Relaxed structures from a DFT study of the reaction O-H* + SiH2(NEt2)2 → O-SiH2(NEt2)* + HNEt2 (first ligand exchange) on Ge(100)-(2×1), with one OH and one H on each dimer, and every OH on the same side of the row

They can include metastable forms and reference structures, such as a clean host or a free molecule. Learned potentials proposed many of the starting structures, and made any amorphous part.

A slab (C8Ge56H46N2O4Si), relaxed in r2SCAN+rVV10 with the first 32 atoms held:
117
Lattice="11.3135 0 0 0 11.3135 0 0 0 30" pbc="T T F"
H 3.679 0.85 6.012
H 9.329 0.845 6
H 4.81 1.982 6.005
H 10.466 1.981 6.005
H 0.845 3.673 6
H 6.507 3.678 6.011
H 1.98 4.81 6.005
H 7.639 4.811 6.005
H 3.673 6.502 6
H 9.335 6.507 6.012
H 4.809 7.637 6.005
H 10.467 7.639 6.005
H 0.85 9.335 6.012
H 6.502 9.33 6
H 1.982 10.467 6.005
H 7.637 10.466 6.005
Ge 2.828 0 6.94
Ge 8.485 0 6.94
Ge 0 2.828 6.94
Ge 5.657 2.828 6.94
Ge 2.828 5.657 6.94
Ge 8.485 5.657 6.94
Ge 0 8.485 6.94
Ge 5.657 8.485 6.94
Ge 1.414 1.414 8.354
Ge 7.071 1.414 8.354
Ge 4.243 4.243 8.354
Ge 9.899 4.243 8.354
Ge 1.414 7.071 8.354
Ge 7.071 7.071 8.354
Ge 4.243 9.899 8.354
Ge 9.899 9.899 8.354
Ge 11.291 0.02 9.762
Ge 8.499 2.798 9.76
Ge 2.805 2.852 9.758
Ge 0.025 5.65 9.763
Ge 5.634 5.676 9.76
Ge 2.835 8.459 9.761
Ge 8.468 8.507 9.762
Ge 5.689 11.3 9.758
Ge 4.256 1.427 11.08
Ge 7.06 4.229 11.089
Ge 9.919 7.096 11.105
Ge 1.395 9.887 11.099
Ge 1.413 4.248 11.248
Ge 4.229 7.062 11.245
Ge 9.89 1.403 11.255
Ge 7.087 9.91 11.251
Ge 8.529 5.616 12.414
Ge 2.872 11.278 12.407
Ge 5.631 2.847 12.491
Ge 11.284 8.528 12.534
Ge 11.311 2.824 12.685
Ge 2.816 5.658 12.723
Ge 5.654 8.489 12.664
Ge 8.492 11.311 12.748
Ge 1.516 1.315 13.891
Ge 7.163 6.985 13.877
Ge 6.981 1.492 14.009
Ge 9.839 4.3 14.022
Ge 1.334 7.151 14.025
Ge 4.19 9.96 13.999
Ge 4.279 4.182 14.082
Ge 9.952 9.862 14.167
Ge 3.323 2.239 15.248
Ge 6.235 5.173 15.201
Ge 5.141 0.506 15.273
Ge 7.953 3.346 15.258
Ge 10.792 6.172 15.277
Ge 8.953 7.886 15.266
Ge 2.346 8.989 15.274
Ge 0.642 10.834 15.284
H 5.507 0.134 16.719
H 8.253 2.981 16.716
H 11.159 5.819 16.727
H 2.74 8.634 16.717
O 6.026 5.969 16.822
O 0.658 0.334 16.881
O 2.73 2.572 16.909
O 8.294 8.123 16.924
H 7.537 7.527 17.046
H 2.068 1.889 17.116
H 8.798 0.551 17.363
H 11.167 8.9 17.441
H 10.174 3.853 17.486
H 5.663 5.377 17.489
H 11.114 2.381 17.564
H 0.095 11.282 17.625
C 10.649 3.152 18.185
H 1.202 4.209 18.284
C 11.034 8.695 18.508
H 10.664 7.672 18.597
H 9.099 9.581 18.558
H 7.355 4.049 18.701
H 8.743 5.139 18.722
Si 9.175 0.879 18.768
N 9.637 2.503 19.021
C 0.409 3.898 18.965
H 0.701 8.75 18.984
C 10.034 9.663 19.12
N 10.481 11.067 19.095
C 8.132 4.476 19.34
H 0.011 4.79 19.454
H 8 0.64 19.652
H 0.857 3.263 19.733
H 0.65 1.026 19.814
C 8.956 3.365 19.981
C 0.168 0.093 20.117
H 7.655 5.088 20.108
H 9.804 9.359 20.15
H 0.948 10.64 20.099
H 8.3 2.739 20.59
H 9.69 3.805 20.668
C 10.926 0.242 21.528
H 10.21 1.066 21.576
H 10.421 10.647 21.862
H 0.417 0.453 22.235

A slab (C8Ge56H46N2O4Si), relaxed in r2SCAN+rVV10 with the first 32 atoms held:
117
Lattice="11.3135 0 0 0 11.3135 0 0 0 30" pbc="T T F"
H 3.679 0.85 6.012
H 9.329 0.845 6
H 4.81 1.982 6.005
H 10.466 1.981 6.005
H 0.845 3.673 6
H 6.507 3.678 6.011
H 1.98 4.81 6.005
H 7.639 4.811 6.005
H 3.673 6.502 6
H 9.335 6.507 6.012
H 4.809 7.637 6.005
H 10.467 7.639 6.005
H 0.85 9.335 6.012
H 6.502 9.33 6
H 1.982 10.467 6.005
H 7.637 10.466 6.005
Ge 2.828 0 6.94
Ge 8.485 0 6.94
Ge 0 2.828 6.94
Ge 5.657 2.828 6.94
Ge 2.828 5.657 6.94
Ge 8.485 5.657 6.94
Ge 0 8.485 6.94
Ge 5.657 8.485 6.94
Ge 1.414 1.414 8.354
Ge 7.071 1.414 8.354
Ge 4.243 4.243 8.354
Ge 9.899 4.243 8.354
Ge 1.414 7.071 8.354
Ge 7.071 7.071 8.354
Ge 4.243 9.899 8.354
Ge 9.899 9.899 8.354
Ge 11.29 0.018 9.762
Ge 8.499 2.796 9.759
Ge 2.809 2.853 9.76
Ge 0.026 5.651 9.762
Ge 5.632 5.676 9.76
Ge 2.834 8.459 9.761
Ge 8.468 8.509 9.762
Ge 5.69 11.3 9.757
Ge 4.263 1.429 11.082
Ge 7.057 4.225 11.086
Ge 9.92 7.099 11.101
Ge 1.393 9.884 11.1
Ge 1.418 4.254 11.247
Ge 4.224 7.059 11.246
Ge 9.89 1.403 11.254
Ge 7.085 9.91 11.252
Ge 8.527 5.617 12.401
Ge 2.872 11.278 12.398
Ge 5.638 2.846 12.5
Ge 11.284 8.524 12.539
Ge 0.002 2.828 12.675
Ge 2.815 5.66 12.737
Ge 5.647 8.487 12.661
Ge 8.491 11.311 12.749
Ge 1.525 1.324 13.878
Ge 7.156 6.977 13.864
Ge 6.99 1.488 14.024
Ge 9.844 4.31 14.001
Ge 1.327 7.153 14.046
Ge 4.182 9.96 13.992
Ge 4.282 4.176 14.091
Ge 9.949 9.863 14.166
Ge 6.246 5.161 15.201
Ge 5.14 0.495 15.266
Ge 3.323 2.234 15.261
Ge 7.978 3.352 15.254
Ge 10.775 6.17 15.291
Ge 8.931 7.889 15.256
Ge 2.334 9.006 15.283
Ge 0.634 10.858 15.271
H 5.508 0.085 16.697
H 8.331 3.049 16.718
H 11.123 5.781 16.738
H 2.731 8.663 16.73
O 0.636 0.415 16.843
O 6.068 5.922 16.844
O 2.733 2.557 16.921
O 8.205 8.128 16.89
H 8.829 11.036 16.878
H 7.502 7.467 17.012
H 1.995 1.944 17.086
H 5.745 5.299 17.504
H 0.103 0.024 17.584
H 10.191 9.139 17.564
H 6.108 2.474 17.917
Si 8.997 0.309 18.236
H 9.462 1.716 18.221
H 0.378 9.171 18.477
H 7.098 9.721 18.518
C 10.607 9.317 18.558
H 4.96 1.517 18.849
H 5.669 10.686 18.809
C 5.808 2.198 18.932
N 10.339 10.72 18.892
N 7.508 0.365 19.076
H 10.243 7.288 19.163
C 6.68 10.482 19.186
H 5.453 3.094 19.448
H 1.574 0.192 19.511
C 10.024 8.296 19.521
H 8.94 8.399 19.58
C 6.984 1.582 19.685
H 7.797 2.311 19.736
C 10.857 11.17 20.189
H 10.598 0.916 20.293
H 1.349 9.96 20.34
C 1.05 11.009 20.331
H 10.443 8.396 20.524
H 6.02 8.993 20.607
C 6.587 9.926 20.603
H 6.687 1.382 20.722
H 7.582 9.726 21.006
H 10.349 10.65 21.013
H 1.384 0.14 21.27
H 6.083 10.62 21.277

A slab (C8Ge56H46N2O4Si), relaxed in r2SCAN+rVV10 with the first 32 atoms held:
117
Lattice="11.3135 0 0 0 11.3135 0 0 0 30" pbc="T T F"
H 3.679 0.85 6.012
H 9.329 0.845 6
H 4.81 1.982 6.005
H 10.466 1.981 6.005
H 0.845 3.673 6
H 6.507 3.678 6.011
H 1.98 4.81 6.005
H 7.639 4.811 6.005
H 3.673 6.502 6
H 9.335 6.507 6.012
H 4.809 7.637 6.005
H 10.467 7.639 6.005
H 0.85 9.335 6.012
H 6.502 9.33 6
H 1.982 10.467 6.005
H 7.637 10.466 6.005
Ge 2.828 0 6.94
Ge 8.485 0 6.94
Ge 0 2.828 6.94
Ge 5.657 2.828 6.94
Ge 2.828 5.657 6.94
Ge 8.485 5.657 6.94
Ge 0 8.485 6.94
Ge 5.657 8.485 6.94
Ge 1.414 1.414 8.354
Ge 7.071 1.414 8.354
Ge 4.243 4.243 8.354
Ge 9.899 4.243 8.354
Ge 1.414 7.071 8.354
Ge 7.071 7.071 8.354
Ge 4.243 9.899 8.354
Ge 9.899 9.899 8.354
Ge 11.29 0.019 9.761
Ge 8.498 2.799 9.761
Ge 2.81 2.852 9.758
Ge 0.027 5.646 9.761
Ge 5.634 5.675 9.76
Ge 2.838 8.458 9.761
Ge 8.466 8.508 9.758
Ge 5.688 11.3 9.76
Ge 4.261 1.433 11.086
Ge 7.055 4.226 11.092
Ge 9.913 7.092 11.093
Ge 1.398 9.887 11.095
Ge 1.421 4.247 11.247
Ge 4.23 7.06 11.247
Ge 7.087 9.908 11.25
Ge 9.888 1.402 11.253
Ge 8.522 5.62 12.409
Ge 2.868 11.286 12.406
Ge 5.637 2.848 12.509
Ge 11.284 8.517 12.513
Ge 0.002 2.823 12.676
Ge 2.825 5.651 12.73
Ge 5.657 8.485 12.665
Ge 8.492 11.308 12.746
Ge 1.514 1.321 13.898
Ge 7.164 6.982 13.89
Ge 6.987 1.484 14.028
Ge 9.844 4.305 13.998
Ge 1.326 7.145 14.01
Ge 4.193 9.967 13.985
Ge 4.287 4.18 14.108
Ge 9.964 9.853 14.139
Ge 6.26 5.161 15.224
Ge 2.345 8.987 15.237
Ge 5.135 0.501 15.284
Ge 3.314 2.238 15.271
Ge 7.989 3.339 15.267
Ge 10.791 6.162 15.275
Ge 8.96 7.9 15.261
Ge 0.632 10.835 15.278
H 2.776 8.58 16.649
H 5.497 0.106 16.724
H 8.353 3.008 16.725
H 11.172 5.75 16.706
O 0.509 0.332 16.872
O 2.715 2.568 16.928
O 6.091 5.932 16.864
O 8.291 8.215 16.902
H 1.993 1.943 17.111
H 7.57 7.587 17.067
H 5.868 5.293 17.549
H 10.422 9.082 17.626
H 0.466 11.027 17.65
H 0.694 8.337 17.775
H 2.049 6.607 18.039
H 3.564 5.714 18.116
H 2.879 10.246 18.33
H 9.725 0.438 18.416
C 11.174 8.754 18.352
H 3.996 8.13 18.479
H 10.269 6.819 18.607
C 2.864 6.313 18.703
H 8.905 10.224 18.762
N 0.373 9.923 19.086
C 10.572 7.664 19.226
C 9.457 11.052 19.211
C 3.562 7.538 19.289
H 2.448 5.667 19.478
Si 2.067 9.903 19.522
H 9.678 8.018 19.743
H 8.786 0.248 19.905
H 4.408 7.216 19.909
H 11.294 7.314 19.966
C 10.695 10.575 19.958
N 2.686 8.407 20.069
H 11.189 0.113 20.431
H 2.167 10.958 20.565
H 10.389 9.899 20.77
H 1.957 6.868 21.309
C 2.298 7.909 21.385
H 1.427 8.48 21.727
H 4.288 7.449 22.126
C 3.407 8.018 22.425
H 3.704 9.059 22.557
H 3.071 7.627 23.388

A slab (C8Ge56H46N2O4Si), relaxed in r2SCAN+rVV10 with the first 32 atoms held:
117
Lattice="11.3135 0 0 0 11.3135 0 0 0 30" pbc="T T F"
H 3.678 0.85 6.012
H 9.329 0.845 6
H 4.81 1.982 6.005
H 10.466 1.981 6.005
H 0.845 3.673 6
H 6.507 3.678 6.011
H 1.98 4.81 6.005
H 7.639 4.81 6.005
H 3.673 6.502 6
H 9.335 6.507 6.012
H 4.809 7.638 6.005
H 10.467 7.639 6.005
H 0.85 9.335 6.012
H 6.502 9.33 6
H 1.982 10.467 6.005
H 7.637 10.466 6.005
Ge 2.828 0 6.94
Ge 8.485 0 6.94
Ge 0 2.828 6.94
Ge 5.657 2.828 6.94
Ge 2.828 5.657 6.94
Ge 8.485 5.657 6.94
Ge 0 8.485 6.94
Ge 5.657 8.485 6.94
Ge 1.414 1.414 8.354
Ge 7.071 1.414 8.354
Ge 4.243 4.243 8.354
Ge 9.899 4.243 8.354
Ge 1.414 7.071 8.354
Ge 7.071 7.071 8.354
Ge 4.243 9.899 8.354
Ge 9.899 9.899 8.354
Ge 11.29 0.018 9.763
Ge 8.499 2.796 9.759
Ge 2.809 2.853 9.76
Ge 0.026 5.651 9.762
Ge 5.632 5.675 9.761
Ge 2.834 8.458 9.761
Ge 8.467 8.509 9.762
Ge 5.691 11.299 9.757
Ge 4.263 1.428 11.082
Ge 7.057 4.223 11.087
Ge 9.92 7.099 11.102
Ge 1.392 9.883 11.1
Ge 1.418 4.253 11.247
Ge 4.223 7.059 11.246
Ge 9.889 1.402 11.254
Ge 7.085 9.91 11.252
Ge 8.526 5.617 12.401
Ge 2.873 11.277 12.399
Ge 5.639 2.842 12.502
Ge 11.284 8.522 12.54
Ge 0.002 2.827 12.675
Ge 2.815 5.658 12.737
Ge 5.647 8.487 12.661
Ge 8.491 11.309 12.75
Ge 1.525 1.324 13.878
Ge 7.155 6.977 13.865
Ge 6.989 1.485 14.028
Ge 9.844 4.309 14.001
Ge 1.327 7.151 14.047
Ge 4.182 9.959 13.994
Ge 4.283 4.176 14.09
Ge 9.95 9.862 14.167
Ge 6.245 5.161 15.2
Ge 5.138 0.493 15.272
Ge 3.323 2.234 15.26
Ge 7.977 3.353 15.255
Ge 10.775 6.168 15.292
Ge 8.932 7.888 15.256
Ge 2.334 9.005 15.283
Ge 0.636 10.857 15.271
H 5.505 0.082 16.703
H 8.331 3.053 16.719
H 11.117 5.773 16.739
H 2.732 8.661 16.729
O 0.639 0.414 16.843
O 6.066 5.919 16.844
O 2.729 2.564 16.918
O 8.208 8.125 16.892
H 8.825 11.001 16.874
H 7.504 7.466 17.013
H 1.996 1.945 17.087
H 5.744 5.294 17.503
H 0.11 0.019 17.584
H 10.222 9.121 17.551
H 6.127 2.451 17.937
Si 8.999 0.28 18.228
H 9.456 1.689 18.2
H 0.404 9.165 18.47
C 10.632 9.301 18.546
H 7.102 9.687 18.528
H 4.975 1.492 18.863
H 5.677 10.641 18.874
N 10.35 10.702 18.881
C 5.825 2.17 18.95
N 7.519 0.33 19.081
H 10.295 7.267 19.153
C 6.702 10.442 19.214
H 1.582 0.177 19.523
H 5.473 3.065 19.471
C 10.054 8.272 19.505
H 8.968 8.356 19.55
C 6.998 1.545 19.699
H 7.813 2.271 19.757
C 10.858 11.156 20.181
H 10.599 0.902 20.278
H 1.345 9.943 20.348
C 1.049 10.993 20.337
H 10.461 8.381 20.513
C 6.665 9.879 20.631
H 6.701 1.337 20.735
H 6.107 8.941 20.652
H 7.676 9.687 20.996
H 10.342 10.641 21.003
H 1.373 0.122 21.28
H 6.181 10.567 21.326

A slab (C4Ge56H35NO4Si), relaxed in r2SCAN+rVV10 with the first 32 atoms held:
101
Lattice="11.3135 0 0 0 11.3135 0 0 0 30" pbc="T T F"
H 3.679 0.85 6.012
H 9.329 0.845 6
H 4.81 1.982 6.005
H 10.466 1.981 6.005
H 0.845 3.673 6
H 6.507 3.678 6.012
H 1.98 4.81 6.005
H 7.639 4.811 6.005
H 3.673 6.502 6
H 9.335 6.507 6.012
H 4.809 7.637 6.005
H 10.467 7.639 6.005
H 0.85 9.335 6.012
H 6.502 9.33 6
H 1.982 10.467 6.005
H 7.637 10.466 6.005
Ge 2.828 0 6.94
Ge 8.485 0 6.94
Ge 0 2.828 6.94
Ge 5.657 2.828 6.94
Ge 2.828 5.657 6.94
Ge 8.485 5.657 6.94
Ge 0 8.485 6.94
Ge 5.657 8.485 6.94
Ge 1.414 1.414 8.354
Ge 7.071 1.414 8.354
Ge 4.243 4.243 8.354
Ge 9.899 4.243 8.354
Ge 1.414 7.071 8.354
Ge 7.071 7.071 8.354
Ge 4.243 9.899 8.354
Ge 9.899 9.899 8.354
Ge 11.294 0.021 9.762
Ge 2.806 2.85 9.761
Ge 8.512 2.805 9.757
Ge 0.017 5.638 9.759
Ge 5.635 5.679 9.759
Ge 2.843 8.472 9.763
Ge 8.464 8.506 9.761
Ge 5.677 11.29 9.758
Ge 4.243 1.411 11.086
Ge 7.08 4.243 11.079
Ge 9.899 7.071 11.095
Ge 1.413 9.907 11.106
Ge 1.406 4.241 11.247
Ge 4.237 7.074 11.244
Ge 7.07 9.899 11.25
Ge 9.904 1.413 11.254
Ge 5.679 2.814 12.435
Ge 2.834 0.009 12.475
Ge 8.493 5.644 12.459
Ge 0.001 8.48 12.47
Ge 0.001 2.829 12.716
Ge 2.82 5.659 12.694
Ge 5.651 8.485 12.702
Ge 8.486 11.312 12.706
Ge 4.323 4.162 13.95
Ge 1.501 1.366 14.033
Ge 7.003 1.485 14.007
Ge 9.826 4.311 14.023
Ge 7.137 6.992 13.991
Ge 1.339 7.134 14.02
Ge 9.959 9.819 14.018
Ge 4.177 9.974 14.016
Ge 6.178 5.113 15.225
Ge 0.556 10.757 15.226
Ge 5.154 0.513 15.274
Ge 3.408 2.329 15.266
Ge 7.961 3.344 15.273
Ge 10.79 6.172 15.281
Ge 9.003 7.94 15.26
Ge 2.328 8.986 15.276
H 11.111 2.388 16.635
H 5.549 0.136 16.711
H 8.308 2.984 16.728
H 11.149 5.816 16.732
H 2.678 8.641 16.733
O 3.139 3.014 16.891
O 5.724 5.641 16.886
O 8.53 8.44 16.917
O 0.112 11.179 16.919
H 5.059 5.042 17.251
H 7.853 7.849 17.268
H 2.541 2.447 17.449
Si 11.264 1.307 17.649
H 1.198 4.32 18.115
H 4.058 0.983 18.536
H 10.062 1.272 18.526
H 1.934 10.932 18.457
N 1.394 1.63 18.588
H 10.918 3.822 18.706
C 0.648 3.978 18.992
C 2.057 0.441 19.162
C 3.54 0.649 19.436
C 1.284 2.724 19.57
H 0.661 4.773 19.738
H 3.988 11.02 19.758
H 2.288 2.972 19.923
H 1.547 0.142 20.091
H 3.721 1.382 20.222
H 0.713 2.381 20.446

A slab (C4Ge56H35NO4Si), relaxed in r2SCAN+rVV10 with the first 32 atoms held:
101
Lattice="11.3135 0 0 0 11.3135 0 0 0 30" pbc="T T F"
H 3.679 0.85 6.012
H 9.329 0.845 6
H 4.81 1.982 6.005
H 10.466 1.981 6.005
H 0.845 3.673 6
H 6.507 3.678 6.012
H 1.98 4.81 6.005
H 7.639 4.811 6.005
H 3.673 6.502 6
H 9.335 6.507 6.012
H 4.809 7.637 6.005
H 10.467 7.639 6.005
H 0.85 9.335 6.012
H 6.502 9.33 6
H 1.982 10.467 6.005
H 7.637 10.466 6.005
Ge 2.828 0 6.94
Ge 8.485 0 6.94
Ge 0 2.828 6.94
Ge 5.657 2.828 6.94
Ge 2.828 5.657 6.94
Ge 8.485 5.657 6.94
Ge 0 8.485 6.94
Ge 5.657 8.485 6.94
Ge 1.414 1.414 8.354
Ge 7.071 1.414 8.354
Ge 4.243 4.243 8.354
Ge 9.899 4.243 8.354
Ge 1.414 7.071 8.354
Ge 7.071 7.071 8.354
Ge 4.243 9.899 8.354
Ge 9.899 9.899 8.354
Ge 11.293 0.02 9.764
Ge 8.511 2.804 9.757
Ge 2.805 2.85 9.76
Ge 0.016 5.64 9.759
Ge 5.635 5.679 9.761
Ge 2.843 8.472 9.763
Ge 8.464 8.506 9.762
Ge 5.679 11.29 9.757
Ge 4.244 1.41 11.083
Ge 7.081 4.243 11.08
Ge 9.899 7.073 11.098
Ge 1.411 9.905 11.109
Ge 1.404 4.243 11.246
Ge 4.237 7.077 11.245
Ge 9.899 1.411 11.256
Ge 7.071 9.9 11.252
Ge 5.68 2.813 12.432
Ge 2.837 0.008 12.472
Ge 8.493 5.645 12.461
Ge 11.312 8.481 12.478
Ge 11.308 2.831 12.712
Ge 2.819 5.661 12.691
Ge 5.652 8.488 12.704
Ge 8.484 11.311 12.716
Ge 4.319 4.161 13.939
Ge 1.495 1.365 14.019
Ge 6.995 1.485 14.014
Ge 9.822 4.309 14.026
Ge 7.138 6.993 13.993
Ge 1.338 7.131 14.023
Ge 9.958 9.819 14.033
Ge 4.178 9.978 14.02
Ge 6.168 5.116 15.22
Ge 0.57 10.756 15.225
Ge 5.137 0.525 15.283
Ge 3.391 2.336 15.254
Ge 7.951 3.349 15.273
Ge 10.795 6.161 15.291
Ge 9.005 7.931 15.271
Ge 2.332 8.981 15.275
H 10.954 2.385 16.6
H 5.516 0.158 16.727
H 8.289 2.992 16.73
H 11.167 5.787 16.736
H 2.679 8.643 16.734
O 3.121 3.044 16.868
O 5.708 5.647 16.879
O 8.526 8.428 16.928
O 0.185 11.198 16.928
H 5.036 5.054 17.239
H 7.836 7.846 17.268
H 2.422 2.581 17.405
Si 11.193 1.321 17.619
H 2.523 0.195 18.228
H 9.986 1.21 18.48
N 1.266 1.82 18.551
H 2.32 4.411 18.808
C 2.167 0.781 19.08
H 0.064 3.44 19.092
H 3.047 1.274 19.501
C 0.93 2.9 19.497
C 2.056 3.896 19.731
H 0.703 10.609 19.664
H 2.953 3.408 20.114
C 1.538 11.159 20.104
H 2.274 10.43 20.448
H 0.596 2.477 20.454
H 1.743 4.638 20.468
H 1.173 0.384 20.979

A slab (C4Ge56H35NO4Si), relaxed in r2SCAN+rVV10 with the first 32 atoms held:
101
Lattice="11.3135 0 0 0 11.3135 0 0 0 30" pbc="T T F"
H 3.679 0.85 6.012
H 9.329 0.845 6
H 4.81 1.982 6.005
H 10.466 1.981 6.005
H 0.845 3.673 6
H 6.507 3.678 6.012
H 1.98 4.81 6.005
H 7.639 4.811 6.005
H 3.673 6.502 6
H 9.335 6.507 6.012
H 4.809 7.637 6.005
H 10.467 7.639 6.005
H 0.85 9.335 6.012
H 6.502 9.33 6
H 1.982 10.467 6.005
H 7.637 10.466 6.005
Ge 2.828 0 6.94
Ge 8.485 0 6.94
Ge 0 2.828 6.94
Ge 5.657 2.828 6.94
Ge 2.828 5.657 6.94
Ge 8.485 5.657 6.94
Ge 0 8.485 6.94
Ge 5.657 8.485 6.94
Ge 1.414 1.414 8.354
Ge 7.071 1.414 8.354
Ge 4.243 4.243 8.354
Ge 9.899 4.243 8.354
Ge 1.414 7.071 8.354
Ge 7.071 7.071 8.354
Ge 4.243 9.899 8.354
Ge 9.899 9.899 8.354
Ge 11.291 0.024 9.763
Ge 2.807 2.846 9.76
Ge 8.506 2.805 9.76
Ge 0.023 5.634 9.758
Ge 5.637 5.676 9.76
Ge 2.841 8.469 9.761
Ge 8.466 8.507 9.758
Ge 5.676 11.299 9.761
Ge 4.242 1.419 11.099
Ge 7.071 4.236 11.09
Ge 9.906 7.073 11.084
Ge 1.41 9.906 11.101
Ge 1.407 4.229 11.248
Ge 4.235 7.069 11.24
Ge 7.082 9.912 11.243
Ge 9.899 1.415 11.257
Ge 8.509 5.638 12.44
Ge 2.833 0 12.471
Ge 5.662 2.828 12.472
Ge 11.305 8.49 12.466
Ge 8.49 0.007 12.723
Ge 11.311 2.82 12.725
Ge 2.821 5.643 12.69
Ge 5.659 8.494 12.669
Ge 7.149 7.005 13.934
Ge 1.486 1.333 14.037
Ge 6.999 1.492 14.03
Ge 4.298 4.17 14.011
Ge 9.829 4.318 14.033
Ge 1.338 7.125 13.985
Ge 9.967 9.83 14.041
Ge 4.2 9.972 13.998
Ge 6.19 5.168 15.204
Ge 8.985 7.942 15.244
Ge 2.379 8.935 15.237
Ge 0.618 10.685 15.245
Ge 5.147 0.511 15.287
Ge 3.37 2.291 15.28
Ge 7.94 3.379 15.274
Ge 10.79 6.2 15.268
H 5.516 0.129 16.729
H 8.247 3.075 16.747
H 11.166 5.893 16.724
H 2.716 8.589 16.694
H 9.846 1.395 16.916
O 2.984 2.82 16.939
O 5.876 5.832 16.854
O 8.467 8.381 16.905
O 0.338 10.911 17.003
H 10.992 3.508 17.087
H 7.744 7.807 17.187
H 2.147 2.411 17.266
H 5.317 5.244 17.374
Si 10.864 0.775 17.803
C 0.078 3.44 18.103
H 0.923 4.136 18.15
N 0.607 2.077 18.28
H 2.864 0.588 18.667
H 9.964 4.864 18.877
H 10.241 0.148 18.995
H 9.456 3.181 19.049
C 10.316 3.854 19.099
C 2.186 0.62 19.521
C 1.381 1.908 19.523
H 1.542 11.052 19.475
H 2.06 2.765 19.604
H 10.691 3.851 20.123
H 2.777 0.55 20.435
H 0.727 1.932 20.405

A slab (C4Ge56H35NO4Si), relaxed in r2SCAN+rVV10 with the first 32 atoms held:
101
Lattice="11.3135 0 0 0 11.3135 0 0 0 30" pbc="T T F"
H 3.678 0.85 6.012
H 9.329 0.845 6
H 4.81 1.982 6.005
H 10.466 1.981 6.005
H 0.845 3.673 6
H 6.507 3.678 6.011
H 1.98 4.81 6.005
H 7.639 4.81 6.005
H 3.673 6.502 6
H 9.335 6.507 6.012
H 4.809 7.638 6.005
H 10.467 7.639 6.005
H 0.85 9.335 6.012
H 6.502 9.33 6
H 1.982 10.467 6.005
H 7.637 10.466 6.005
Ge 2.828 0 6.94
Ge 8.485 0 6.94
Ge 0 2.828 6.94
Ge 5.657 2.828 6.94
Ge 2.828 5.657 6.94
Ge 8.485 5.657 6.94
Ge 0 8.485 6.94
Ge 5.657 8.485 6.94
Ge 1.414 1.414 8.354
Ge 7.071 1.414 8.354
Ge 4.243 4.243 8.354
Ge 9.899 4.243 8.354
Ge 1.414 7.071 8.354
Ge 7.071 7.071 8.354
Ge 4.243 9.899 8.354
Ge 9.899 9.899 8.354
Ge 11.293 0.02 9.763
Ge 8.512 2.804 9.756
Ge 2.806 2.85 9.76
Ge 0.016 5.64 9.759
Ge 5.636 5.679 9.76
Ge 2.843 8.471 9.762
Ge 8.465 8.506 9.762
Ge 5.679 11.29 9.757
Ge 4.243 1.41 11.083
Ge 7.082 4.243 11.079
Ge 9.9 7.074 11.098
Ge 1.411 9.905 11.107
Ge 1.405 4.243 11.246
Ge 4.238 7.077 11.245
Ge 9.901 1.411 11.254
Ge 7.072 9.899 11.252
Ge 5.68 2.813 12.432
Ge 2.837 0.006 12.47
Ge 8.494 5.645 12.46
Ge -0.001 8.482 12.478
Ge 11.311 2.83 12.711
Ge 2.82 5.661 12.691
Ge 5.653 8.487 12.703
Ge 8.487 11.31 12.714
Ge 4.323 4.164 13.941
Ge 1.499 1.365 14.018
Ge 6.999 1.484 14.01
Ge 9.825 4.309 14.024
Ge 7.14 6.993 13.992
Ge 1.339 7.133 14.023
Ge 9.962 9.822 14.034
Ge 4.178 9.977 14.018
Ge 3.397 2.335 15.248
Ge 6.173 5.115 15.221
Ge 0.57 10.762 15.232
Ge 5.142 0.523 15.278
Ge 7.955 3.346 15.272
Ge 10.796 6.163 15.289
Ge 9.007 7.934 15.267
Ge 2.333 8.984 15.277
H 11.044 2.424 16.623
H 5.521 0.156 16.722
H 8.297 2.985 16.727
H 11.165 5.792 16.735
H 2.683 8.642 16.734
O 3.11 3.025 16.867
O 5.711 5.64 16.881
O 8.525 8.427 16.925
O 0.166 11.206 16.928
H 5.025 5.058 17.232
H 7.831 7.848 17.26
H 2.475 2.483 17.405
Si 11.215 1.334 17.628
H 9.977 1.232 18.446
N 1.292 1.78 18.577
H 2.033 11.159 18.65
H 0.558 3.725 18.661
H 3.993 1.427 18.853
C 1.997 0.715 19.31
C 1.142 3.056 19.304
H 2.125 3.528 19.4
C 3.409 1.105 19.717
H 3.909 0.248 20.171
H 1.429 0.407 20.199
H 3.416 1.914 20.45
H 10.814 2.472 20.604
C 0.48 2.949 20.671
H 0.344 3.945 21.095
H 1.089 2.374 21.371
